Relaxed surfaces of Ti10Li4NaB24 (P6/mmm)

Miller indices refer to the conventional cell with roughly a = 6.1 Å, c = 24.7 Å. A slab's termination, or an adsorbate's site, needn't be the most stable one. Unless it was free, the lattice is the bulk crystal's, which may come from another functional.

A (11-20) slab (192 B, 32 Li, 8 Na and 80 Ti atoms), relaxed in r2SCAN with the first 156 atoms held:
312
Lattice="10.4833 0 0 0 25.1987 0 0 0 25.4133" pbc="T T F"
Ti 2.621 0 10.438
Ti 7.863 0 10.438
B 0.874 1.609 10.438
B 4.368 1.609 10.438
B 6.115 1.609 10.438
B 9.61 1.609 10.438
Ti 2.621 3.221 10.438
Ti 7.863 3.221 10.438
B 0.874 4.83 10.438
B 4.368 4.83 10.438
B 6.115 4.83 10.438
B 9.61 4.83 10.438
Ti 2.621 6.44 10.438
Ti 7.863 6.44 10.438
B 0.873 8.022 10.439
B 4.369 8.022 10.436
B 6.115 8.022 10.436
B 9.61 8.022 10.439
Li 2.621 9.473 10.438
Li 7.863 9.473 10.438
Li 2.621 15.726 10.438
Li 7.863 15.726 10.438
B 0.873 17.176 10.439
B 4.369 17.176 10.436
B 6.115 17.176 10.436
B 9.61 17.176 10.439
Ti 2.621 18.758 10.438
Ti 7.863 18.758 10.438
B 0.874 20.368 10.438
B 4.368 20.368 10.438
B 6.115 20.368 10.438
B 9.61 20.368 10.438
Ti 2.621 21.977 10.438
Ti 7.863 21.977 10.438
B 0.874 23.589 10.438
B 4.368 23.589 10.438
B 6.115 23.589 10.438
B 9.61 23.589 10.438
Ti 0 0 11.951
Ti 5.242 0 11.951
B 1.747 1.609 11.951
B 3.494 1.61 11.951
B 6.989 1.61 11.951
B 8.736 1.609 11.951
Ti 0 3.222 11.951
Ti 5.242 3.221 11.951
B 1.747 4.83 11.951
B 3.494 4.831 11.951
B 6.989 4.831 11.951
B 8.736 4.83 11.951
Ti 0 6.437 11.951
Ti 5.242 6.44 11.951
B 1.746 8.022 11.951
B 3.494 8.021 11.951
B 6.989 8.021 11.951
B 8.738 8.022 11.951
Li 0 9.515 11.951
Li 5.242 9.473 11.951
Na 3.494 12.599 11.951
Na 6.989 12.599 11.951
Li 0 15.684 11.951
Li 5.242 15.726 11.951
B 1.746 17.176 11.951
B 3.494 17.178 11.951
B 6.989 17.178 11.951
B 8.738 17.176 11.951
Ti 0 18.761 11.951
Ti 5.242 18.758 11.951
B 1.747 20.368 11.951
B 3.494 20.368 11.951
B 6.989 20.368 11.951
B 8.736 20.368 11.951
Ti 0 21.977 11.951
Ti 5.242 21.977 11.951
B 1.747 23.589 11.951
B 3.494 23.589 11.951
B 6.989 23.589 11.951
B 8.736 23.589 11.951
Ti 2.621 0 13.464
Ti 7.863 0 13.464
B 0.874 1.609 13.464
B 4.368 1.609 13.464
B 6.115 1.609 13.464
B 9.61 1.609 13.464
Ti 2.621 3.221 13.464
Ti 7.863 3.221 13.464
B 0.874 4.83 13.464
B 4.368 4.83 13.464
B 6.115 4.83 13.464
B 9.61 4.83 13.464
Ti 2.621 6.44 13.464
Ti 7.863 6.44 13.464
B 0.873 8.022 13.463
B 4.369 8.022 13.465
B 6.115 8.022 13.465
B 9.61 8.022 13.463
Li 2.621 9.473 13.464
Li 7.863 9.473 13.464
Li 2.621 15.726 13.464
Li 7.863 15.726 13.464
B 0.873 17.176 13.463
B 4.369 17.176 13.465
B 6.115 17.176 13.465
B 9.61 17.176 13.463
Ti 2.621 18.758 13.464
Ti 7.863 18.758 13.464
B 0.874 20.368 13.464
B 4.368 20.368 13.464
B 6.115 20.368 13.464
B 9.61 20.368 13.464
Ti 2.621 21.977 13.464
Ti 7.863 21.977 13.464
B 0.874 23.589 13.464
B 4.368 23.589 13.464
B 6.115 23.589 13.464
B 9.61 23.589 13.464
Ti 0 0 14.977
Ti 5.242 0 14.977
B 1.747 1.61 14.977
B 3.494 1.609 14.977
B 6.989 1.609 14.977
B 8.736 1.61 14.977
Ti 0 3.221 14.977
Ti 5.242 3.222 14.977
B 1.747 4.831 14.977
B 3.494 4.83 14.977
B 6.989 4.83 14.977
B 8.736 4.831 14.977
Ti 0 6.44 14.977
Ti 5.242 6.437 14.977
B 1.747 8.021 14.977
B 3.496 8.022 14.977
B 6.987 8.022 14.977
B 8.736 8.021 14.977
Li 0 9.473 14.977
Li 5.242 9.515 14.977
Na 1.747 12.599 14.977
Na 8.736 12.599 14.977
Li 0 15.726 14.977
Li 5.242 15.684 14.977
B 1.747 17.178 14.977
B 3.496 17.176 14.977
B 6.987 17.176 14.977
B 8.736 17.178 14.977
Ti 0 18.758 14.977
Ti 5.242 18.761 14.977
B 1.747 20.368 14.977
B 3.494 20.368 14.977
B 6.989 20.368 14.977
B 8.736 20.368 14.977
Ti 0 21.977 14.977
Ti 5.242 21.977 14.977
B 1.747 23.589 14.977
B 3.494 23.589 14.977
B 6.989 23.589 14.977
B 8.736 23.589 14.977
Li 2.611 9.267 7.183
Li 7.872 9.267 7.183
Li 2.611 15.931 7.183
Li 7.872 15.931 7.183
Ti 2.621 0 7.404
Ti 7.863 0 7.404
B 0.841 1.611 7.44
B 4.4 1.61 7.44
B 6.083 1.61 7.44
B 9.642 1.611 7.44
Ti 2.621 3.198 7.399
Ti 7.863 3.198 7.399
B 0.848 4.813 7.438
B 4.394 4.813 7.439
B 6.089 4.813 7.439
B 9.635 4.813 7.438
Ti 2.62 6.316 7.407
Ti 7.864 6.316 7.407
Ti 2.62 18.883 7.407
Ti 7.864 18.883 7.407
B 0.848 20.385 7.438
B 4.394 20.386 7.439
B 6.089 20.386 7.439
B 9.635 20.385 7.438
Ti 2.621 22 7.399
Ti 7.863 22 7.399
B 0.841 23.588 7.44
B 4.4 23.589 7.44
B 6.083 23.589 7.44
B 9.642 23.588 7.44
B 0.782 7.989 7.497
B 4.462 8.012 7.507
B 6.022 8.012 7.507
B 9.701 7.989 7.497
B 0.782 17.209 7.497
B 4.462 17.186 7.507
B 6.022 17.186 7.507
B 9.701 17.209 7.497
Ti 0 0 8.902
Ti 5.242 0 8.902
B 1.75 1.603 8.902
B 3.491 1.603 8.902
B 6.992 1.603 8.902
B 8.733 1.603 8.902
Ti 0 3.212 8.906
Ti 5.242 3.211 8.905
B 1.75 4.807 8.913
B 3.491 4.808 8.912
B 6.992 4.808 8.912
B 8.733 4.807 8.913
B 1.758 8.001 8.878
B 3.481 8.008 8.878
B 7.002 8.008 8.878
B 8.725 8.001 8.878
B 1.758 17.198 8.878
B 3.481 17.191 8.878
B 7.002 17.191 8.878
B 8.725 17.198 8.878
B 1.75 20.391 8.913
B 3.491 20.39 8.912
B 6.992 20.39 8.912
B 8.733 20.391 8.913
Ti 0 21.987 8.906
Ti 5.242 21.988 8.905
B 1.75 23.595 8.902
B 3.491 23.595 8.902
B 6.992 23.595 8.902
B 8.733 23.595 8.902
Ti 0 6.396 8.956
Ti 5.242 6.396 8.95
Li 0 9.489 8.955
Li 5.242 9.522 8.972
Na 1.795 12.599 8.984
Na 8.688 12.599 8.984
Li 0 15.71 8.955
Li 5.242 15.677 8.972
Ti 0 18.803 8.956
Ti 5.242 18.802 8.95
Li 2.619 9.495 16.445
Li 7.865 9.495 16.445
Li 2.619 15.704 16.445
Li 7.865 15.704 16.445
Ti 2.621 0 16.513
Ti 7.862 0 16.513
B 0.87 1.604 16.513
B 4.371 1.604 16.513
B 6.112 1.604 16.513
B 9.613 1.604 16.513
Ti 2.621 3.213 16.51
Ti 7.862 3.213 16.51
B 0.87 4.811 16.503
B 4.371 4.811 16.503
B 6.112 4.811 16.503
B 9.613 4.811 16.503
Ti 2.622 6.4 16.463
Ti 7.862 6.4 16.463
B 0.862 8.003 16.534
B 4.382 8.009 16.532
B 6.102 8.009 16.532
B 9.622 8.003 16.534
B 0.862 17.196 16.534
B 4.382 17.189 16.532
B 6.102 17.189 16.532
B 9.622 17.196 16.534
Ti 2.622 18.799 16.463
Ti 7.862 18.799 16.463
B 0.87 20.388 16.503
B 4.371 20.388 16.503
B 6.112 20.388 16.503
B 9.613 20.388 16.503
Ti 2.621 21.986 16.51
Ti 7.862 21.986 16.51
B 0.87 23.595 16.513
B 4.371 23.595 16.513
B 6.112 23.595 16.513
B 9.613 23.595 16.513
B 1.837 8.009 17.913
B 3.402 8.018 17.91
B 7.081 8.018 17.91
B 8.646 8.009 17.913
B 1.837 17.19 17.913
B 3.402 17.18 17.91
B 7.081 17.18 17.91
B 8.646 17.19 17.913
Ti 0 0 18.011
Ti 5.242 0 18.011
B 1.779 1.611 17.975
B 3.462 1.611 17.975
B 7.021 1.611 17.975
B 8.704 1.611 17.975
Ti 0 3.201 18.016
Ti 5.242 3.2 18.016
B 1.773 4.816 17.976
B 3.468 4.817 17.976
B 7.015 4.817 17.976
B 8.71 4.816 17.976
Ti 0 6.325 18.008
Ti 5.242 6.323 18.008
Ti 0 18.873 18.008
Ti 5.242 18.876 18.008
B 1.773 20.383 17.976
B 3.468 20.382 17.976
B 7.015 20.382 17.976
B 8.71 20.383 17.976
Ti 0 21.998 18.016
Ti 5.242 21.999 18.016
B 1.779 23.588 17.975
B 3.462 23.588 17.975
B 7.021 23.588 17.975
B 8.704 23.588 17.975
Na 3.452 12.599 18.103
Na 7.031 12.599 18.103
Li 0 9.302 18.194
Li 5.242 9.318 18.189
Li 0 15.897 18.194
Li 5.242 15.88 18.189

A (10-12) slab (144 B, 24 Li, 6 Na and 60 Ti atoms), relaxed in r2SCAN with the first 99 atoms held:
234
Lattice="6.0526 0 0 0 27.2924 0 0 0 29.3207" pbc="T T F"
B 1.512 16.194 11.983
B 4.541 16.194 11.983
B 0 23.122 12.026
B 3.026 23.122 12.026
B 1.513 2.782 12.08
B 4.539 2.782 12.08
Li 1.513 7.74 12.25
Li 4.539 7.74 12.25
Li 0 14.48 12.215
Li 3.026 14.519 12.232
Ti 1.513 21.298 12.213
Ti 4.539 21.298 12.213
Ti 0 0.961 12.268
Ti 3.026 0.961 12.268
B 0 19.477 12.402
B 3.026 19.477 12.402
B 0 6.063 12.498
B 3.026 6.064 12.5
B 1.513 26.43 12.456
B 4.539 26.43 12.456
Na 3.026 10.962 12.644
B 1.513 19.141 13.208
B 4.539 19.141 13.208
B 1.514 5.729 13.306
B 4.538 5.729 13.306
B 0 26.094 13.262
B 3.026 26.094 13.262
Ti 0 17.322 13.398
Ti 3.026 17.319 13.396
Ti 0 3.933 13.504
Ti 3.026 3.93 13.503
Ti 1.513 24.272 13.45
Ti 4.539 24.272 13.45
B 1.512 15.523 13.595
B 4.541 15.523 13.595
B 0 22.451 13.639
B 3.026 22.451 13.639
B 1.513 2.111 13.693
B 4.539 2.111 13.693
Na 0 10.291 14.257
B 0 15.188 14.401
B 3.026 15.189 14.403
B 1.513 22.115 14.445
B 4.539 22.115 14.445
B 0 1.776 14.499
B 3.026 1.775 14.499
Ti 0 20.291 14.633
Ti 3.026 20.291 14.633
Li 0 6.733 14.669
Li 3.026 6.772 14.686
Li 1.513 13.513 14.651
Li 4.539 13.513 14.651
Ti 1.513 27.247 14.688
Ti 4.539 27.247 14.688
B 1.513 18.47 14.821
B 4.539 18.47 14.821
B 1.514 5.058 14.918
B 4.538 5.058 14.918
B 0 25.423 14.875
B 3.026 25.423 14.875
B 0 18.135 15.628
B 3.026 18.134 15.628
B 0 4.721 15.725
B 3.026 4.723 15.724
B 1.513 25.087 15.682
B 4.539 25.087 15.682
Ti 1.513 16.313 15.816
Ti 4.539 16.313 15.816
Ti 1.513 2.926 15.924
Ti 4.539 2.926 15.924
Ti 0 23.266 15.87
Ti 3.026 23.266 15.87
B 0 14.518 16.016
B 3.026 14.516 16.017
B 0 1.104 16.113
B 3.026 1.104 16.113
B 1.513 21.444 16.059
B 4.539 21.444 16.059
B 1.514 14.181 16.822
B 4.538 14.181 16.822
B 1.513 0.769 16.919
B 4.539 0.769 16.919
B 0 21.109 16.865
B 3.026 21.108 16.865
Li 1.513 5.726 17.089
Li 4.539 5.726 17.089
Li 0 12.506 17.071
Li 3.026 12.467 17.055
Ti 1.513 19.285 17.053
Ti 4.539 19.285 17.053
Ti 0 26.24 17.108
Ti 3.026 26.24 17.108
B 0 17.463 17.241
B 3.026 17.463 17.241
B 3.026 4.05 17.338
B 0 4.051 17.34
B 1.513 24.416 17.295
B 4.539 24.416 17.295
Na 0 8.948 17.483
Li 1.513 9.514 7.123
Li 4.54 9.514 7.123
Na 0 12.747 7.173
Ti 0 2.849 7.544
Ti 3.026 2.849 7.544
B 1.513 1.215 7.68
B 4.539 1.215 7.68
B 3.026 8.068 7.845
B 0 21.4 7.801
B 3.026 21.4 7.8
B 0 8.061 7.866
B 0 0.764 8.327
B 3.026 0.765 8.328
B 1.513 7.663 8.325
B 4.539 7.663 8.325
B 1.513 21.157 8.258
B 4.539 21.157 8.258
Ti 0 19.24 8.594
Ti 3.026 19.241 8.594
Ti 0 5.912 8.737
Ti 3.026 5.924 8.74
Ti 1.513 26.253 8.664
Ti 4.54 26.253 8.664
B 1.514 4.084 8.817
B 4.539 4.084 8.817
B 1.513 17.652 8.845
B 4.539 17.652 8.845
B 0 24.565 8.859
B 3.026 24.565 8.859
Na 3.026 12.019 9.198
B 0 17.212 9.531
B 3.026 17.218 9.534
B 1.513 24.155 9.549
B 4.539 24.155 9.549
B 0 3.764 9.64
B 3.026 3.764 9.64
Li 1.518 15.542 9.782
Li 4.535 15.542 9.782
Ti 0 22.35 9.805
Ti 3.026 22.35 9.805
Ti 1.513 1.961 9.883
Ti 4.539 1.961 9.883
Li 3.026 8.741 9.915
Li 0 8.827 9.932
B 1.513 20.485 9.948
B 4.539 20.485 9.948
B 0 0.116 10.017
B 3.026 0.116 10.017
B 1.51 7.019 10.073
B 4.542 7.019 10.073
B 0 20.15 10.771
B 3.026 20.151 10.771
B 1.513 27.092 10.836
B 4.539 27.092 10.836
B 0 6.724 10.879
B 3.026 6.717 10.88
Ti 1.513 18.326 11.016
Ti 4.54 18.326 11.016
Ti 1.513 4.897 11.076
Ti 4.54 4.897 11.076
Ti 0 25.286 11.068
Ti 3.026 25.286 11.068
B 0 16.508 11.161
B 3.026 16.514 11.161
B 1.513 23.476 11.216
B 4.539 23.476 11.216
B 0 3.107 11.282
B 3.026 3.107 11.282
B 1.513 17.142 18.038
B 4.539 17.142 18.038
B 0 24.062 18.105
B 3.026 24.062 18.105
B 1.512 3.731 18.158
B 4.54 3.731 18.158
Ti 0 15.346 18.239
Ti 3.026 15.35 18.241
Ti 0 1.916 18.304
Ti 3.026 1.918 18.305
Ti 1.513 22.252 18.252
Ti 4.539 22.252 18.252
B 1.513 0.094 18.549
B 4.539 0.094 18.549
B 1.515 13.529 18.451
B 4.538 13.529 18.451
B 0 20.448 18.484
B 3.026 20.448 18.484
B 0 13.248 19.264
B 3.026 13.244 19.262
B 1.513 20.132 19.303
B 4.539 20.132 19.303
Na 3.026 8.312 19.422
Ti 0 18.29 19.434
Ti 3.026 18.29 19.434
B 0 27.054 19.372
B 3.026 27.054 19.372
Li 0 4.717 19.532
Li 3.026 4.689 19.521
Ti 1.513 25.189 19.516
Ti 4.539 25.189 19.516
Li 1.505 11.539 19.578
Li 4.547 11.539 19.578
B 1.513 16.49 19.677
B 4.539 16.49 19.677
B 1.513 3.032 19.787
B 4.54 3.032 19.787
B 0 23.384 19.772
B 3.026 23.383 19.771
B 0 2.596 20.475
B 3.026 2.595 20.476
B 0 16.173 20.499
B 3.026 16.173 20.499
B 1.513 22.973 20.461
B 4.539 22.973 20.461
Ti 1.514 14.342 20.588
Ti 4.539 14.342 20.588
Ti 1.513 1.006 20.727
Ti 4.54 1.006 20.727
Ti 0 21.286 20.656
Ti 3.026 21.286 20.656
B 0 12.643 21.044
B 3.026 12.637 21.039
B 1.513 19.482 20.992
B 4.539 19.482 20.992
B 0 26.384 21.064
B 3.026 26.382 21.063
B 1.513 26.14 21.52
B 4.539 26.14 21.52
B 0 19.031 21.639
B 3.026 19.031 21.639
B 1.513 12.343 21.653
B 4.54 12.343 21.653
Ti 1.513 17.398 21.776
Ti 4.539 17.398 21.776
Li 0 11.636 22.973
Li 3.026 11.718 23.011

A (11-21) slab (192 B, 32 Li, 8 Na and 80 Ti atoms), relaxed in r2SCAN with the first 110 atoms held:
312
Lattice="10.4833 0 0 5.2417 25.3798 0 0 0 26.8388" pbc="T T F"
Ti 7.863 21.279 11.341
Ti 13.104 21.279 11.341
Li 5.242 8.684 11.352
Li 10.483 8.726 11.357
B 6.115 22.88 11.533
B 9.61 22.88 11.533
B 11.357 22.88 11.533
B 14.851 22.88 11.533
Na 3.494 11.788 11.725
Na 6.989 11.788 11.725
Ti 7.863 24.478 11.725
Ti 13.104 24.478 11.725
B 0.874 0.696 11.917
B 4.368 0.696 11.917
B 6.115 0.696 11.917
B 9.61 0.696 11.917
Ti 2.621 2.296 12.109
Ti 7.863 2.296 12.109
Li 5.242 14.892 12.098
Li 10.483 14.85 12.093
B 0.874 3.894 12.301
B 4.368 3.894 12.301
B 6.115 3.894 12.301
B 9.61 3.894 12.301
B 3.494 16.334 12.271
B 6.989 16.334 12.271
B 8.738 16.332 12.271
B 12.229 16.332 12.271
Ti 2.621 5.492 12.493
Ti 7.863 5.492 12.493
Ti 5.242 17.903 12.46
Ti 10.483 17.906 12.46
B 4.369 7.063 12.683
B 6.115 7.063 12.683
B 9.61 7.063 12.68
B 11.356 7.063 12.68
B 6.989 19.501 12.651
B 8.736 19.501 12.651
B 12.231 19.501 12.651
B 13.978 19.501 12.651
Ti 5.242 21.099 12.843
Ti 10.483 21.099 12.843
Li 2.621 8.503 12.855
Li 7.863 8.503 12.855
B 6.989 22.699 13.036
B 8.736 22.699 13.036
B 12.231 22.699 13.036
B 13.978 22.699 13.036
Ti 5.242 24.297 13.227
Ti 10.483 24.297 13.227
B 1.747 0.516 13.419
B 3.494 0.515 13.419
B 6.989 0.515 13.419
B 8.736 0.516 13.419
Ti 5.242 2.116 13.612
Ti 10.483 2.116 13.612
Li 7.863 14.712 13.6
Li 13.104 14.712 13.6
B 1.747 3.714 13.803
B 3.494 3.713 13.803
B 6.989 3.713 13.803
B 8.736 3.714 13.803
B 4.369 16.152 13.775
B 6.115 16.152 13.775
B 9.61 16.152 13.772
B 11.356 16.152 13.772
Ti 5.242 5.309 13.995
Ti 10.483 5.312 13.995
Ti 7.863 17.722 13.962
Ti 13.104 17.722 13.962
B 1.747 6.881 14.184
B 3.496 6.883 14.184
B 6.987 6.883 14.184
B 8.736 6.881 14.184
B 4.368 19.321 14.154
B 6.115 19.321 14.154
B 9.61 19.321 14.154
B 11.357 19.321 14.154
Ti 7.863 20.918 14.346
Ti 13.104 20.918 14.346
Li 10.483 8.323 14.357
Li 5.242 8.365 14.362
B 6.115 22.519 14.538
B 9.61 22.519 14.538
B 11.357 22.519 14.538
B 14.851 22.519 14.538
Na 8.736 11.427 14.73
Na 12.231 11.427 14.73
Ti 7.863 24.117 14.73
Ti 13.104 24.117 14.73
B 0.874 0.335 14.922
B 4.368 0.335 14.922
B 6.115 0.335 14.922
B 9.61 0.335 14.922
Ti 2.621 1.935 15.114
Ti 7.863 1.935 15.114
Li 5.242 14.489 15.098
Li 10.483 14.531 15.103
B 0.874 3.533 15.306
B 4.368 3.533 15.306
B 6.115 3.533 15.306
B 9.61 3.533 15.306
B 3.496 15.971 15.276
B 6.987 15.971 15.276
B 8.736 15.973 15.276
B 12.231 15.973 15.276
Ti 2.621 5.131 15.498
Ti 7.863 5.131 15.498
Ti 5.242 17.545 15.465
Ti 10.483 17.542 15.464
Li 7.866 15.701 7.352
Li 13.099 15.687 7.381
B 1.85 1.234 7.554
B 3.392 1.234 7.554
Ti 5.232 2.87 7.671
Ti 10.493 2.871 7.671
B 1.767 4.412 7.834
B 3.475 4.412 7.835
B 7.011 4.351 7.812
B 8.714 4.351 7.811
B 4.461 16.896 7.844
B 6.022 16.89 7.845
B 9.701 16.898 7.843
B 11.264 16.905 7.843
Ti 5.236 5.923 7.977
Ti 10.489 5.925 7.978
Ti 7.863 18.583 7.954
Ti 13.104 18.582 7.957
Li 5.256 8.888 8.14
Li 10.468 8.894 8.144
B 1.835 7.588 8.25
B 4.394 20.071 8.171
B 6.089 20.072 8.168
B 9.635 20.072 8.168
B 11.331 20.071 8.171
B 3.405 7.59 8.251
B 7.082 7.557 8.257
B 8.645 7.555 8.257
Ti 7.862 21.66 8.328
Ti 13.104 21.669 8.328
Na 2.483 11.871 8.394
B 6.079 23.246 8.559
B 9.646 23.246 8.559
B 11.333 23.266 8.556
B 14.876 23.266 8.557
Ti 7.862 24.77 8.689
Ti 13.104 24.809 8.722
B 0.803 1.027 8.82
B 4.439 1.028 8.82
B 6.145 1.125 8.918
B 9.58 1.125 8.918
Ti 7.862 2.624 9.125
Ti 2.621 2.681 9.11
Li 5.224 15.232 9.121
Li 10.503 15.234 9.112
B 3.482 16.739 9.211
B 7.001 16.716 9.21
B 8.725 16.719 9.21
B 12.241 16.743 9.211
B 4.373 4.236 9.303
B 6.116 4.232 9.295
B 9.609 4.232 9.295
B 11.352 4.235 9.303
Ti 2.621 5.811 9.498
Ti 7.863 5.779 9.485
Ti 5.242 18.319 9.48
Ti 10.483 18.32 9.481
B 4.379 7.403 9.626
B 6.108 7.406 9.627
B 9.617 7.406 9.628
B 11.345 7.401 9.627
B 6.991 19.894 9.634
B 8.734 19.895 9.634
B 12.234 19.897 9.635
B 13.975 19.896 9.635
Ti 5.239 21.481 9.817
Ti 10.486 21.481 9.817
Li 2.611 8.874 9.905
Li 7.871 8.869 9.879
B 6.987 23.059 10.015
B 8.738 23.059 10.015
B 12.233 23.069 10.013
B 13.975 23.069 10.013
Ti 5.228 24.661 10.207
Ti 10.497 24.66 10.207
B 1.745 0.857 10.387
B 3.497 0.857 10.387
B 6.988 0.87 10.398
B 8.737 0.87 10.398
Li 13.095 15.072 10.538
Ti 5.237 2.461 10.618
Ti 10.488 2.461 10.618
Li 7.87 15.091 10.57
B 6.984 4.049 10.804
B 8.741 4.049 10.804
B 1.745 4.071 10.811
B 3.497 4.071 10.811
B 4.373 16.534 10.755
B 6.108 16.526 10.754
B 9.618 16.525 10.754
B 11.352 16.534 10.756
Ti 7.863 18.096 10.941
Ti 13.104 18.099 10.942
Ti 5.245 5.665 10.982
Ti 10.479 5.665 10.981
Na 10.472 11.862 11.112
B 4.365 19.699 11.15
B 1.751 7.231 11.17
B 3.489 7.232 11.171
B 6.996 7.23 11.167
B 8.731 7.229 11.167
B 6.119 19.697 11.15
B 9.605 19.698 11.15
B 11.36 19.7 11.15
Na 5.267 11.356 15.304
B 4.375 6.691 15.697
B 6.109 6.696 15.696
B 9.615 6.697 15.698
B 11.351 6.692 15.698
B 6.987 19.16 15.653
B 8.739 19.159 15.653
B 12.227 19.156 15.657
B 13.982 19.157 15.657
Ti 5.245 20.749 15.829
Ti 10.48 20.748 15.829
Li 2.63 8.127 15.881
Li 7.853 8.135 15.877
B 6.985 22.349 16.039
B 8.74 22.349 16.039
B 12.228 22.326 16.033
B 13.98 22.326 16.033
Ti 5.235 23.937 16.227
Ti 10.49 23.937 16.227
B 1.746 0.148 16.439
B 3.496 0.148 16.439
B 6.986 0.162 16.453
B 8.739 0.162 16.453
Ti 5.23 1.741 16.639
Ti 10.495 1.741 16.639
Li 7.852 14.329 16.563
Li 13.111 14.391 16.644
B 1.749 3.328 16.814
B 3.493 3.328 16.814
B 6.987 3.344 16.811
B 8.738 3.345 16.811
B 4.365 15.825 16.825
B 6.097 15.8 16.818
B 9.627 15.8 16.82
B 11.36 15.825 16.827
Ti 7.862 17.418 16.934
Ti 13.104 17.417 16.928
Ti 5.238 4.904 16.977
Ti 10.487 4.904 16.978
B 1.759 6.5 17.245
B 3.484 6.497 17.244
B 6.998 6.502 17.238
B 8.726 6.505 17.238
B 4.373 18.983 17.176
B 6.117 18.986 17.165
B 9.608 18.986 17.164
B 11.352 18.983 17.176
Li 5.243 7.969 17.333
Li 10.482 7.974 17.328
Ti 7.863 20.587 17.378
Ti 13.104 20.557 17.375
B 11.351 22.142 17.545
B 14.858 22.142 17.545
B 6.119 22.157 17.549
B 9.606 22.157 17.549
Ti 13.104 23.709 17.735
Ti 7.862 23.772 17.711
B 6.148 25.272 17.923
B 9.577 25.272 17.923
B 11.284 25.359 18.021
B 14.924 25.359 18.021
Ti 2.621 1.575 18.111
Ti 7.862 1.624 18.147
B 7.081 15.646 18.184
B 8.642 15.643 18.182
B 0.853 3.134 18.279
B 4.388 3.134 18.279
B 6.085 3.152 18.277
B 9.64 3.152 18.277
B 3.431 15.737 18.278
B 12.295 15.735 18.278
Li 5.217 14.386 18.402
Li 10.508 14.388 18.403
Ti 2.622 4.646 18.492
Ti 7.862 4.666 18.489
Ti 5.261 17.283 18.451
Ti 10.465 17.285 18.453
B 4.461 6.332 18.613
B 6.026 6.325 18.614
B 9.698 6.33 18.613
B 11.262 6.338 18.61
B 7.021 18.818 18.63
B 8.705 18.818 18.629
B 12.244 18.79 18.65
B 13.964 18.79 18.65
Ti 5.259 20.387 18.853
Ti 10.466 20.388 18.853
B 7.016 22.04 19.028
B 8.71 22.04 19.028
B 12.251 21.957 19.007
B 13.958 21.957 19.007
Li 2.624 7.518 19.1
Li 7.86 7.522 19.1
Ti 5.228 23.497 19.169
Ti 10.496 23.497 19.168
B 12.335 25.168 19.285
B 13.874 25.168 19.286
Na 13.104 17.074 20.467
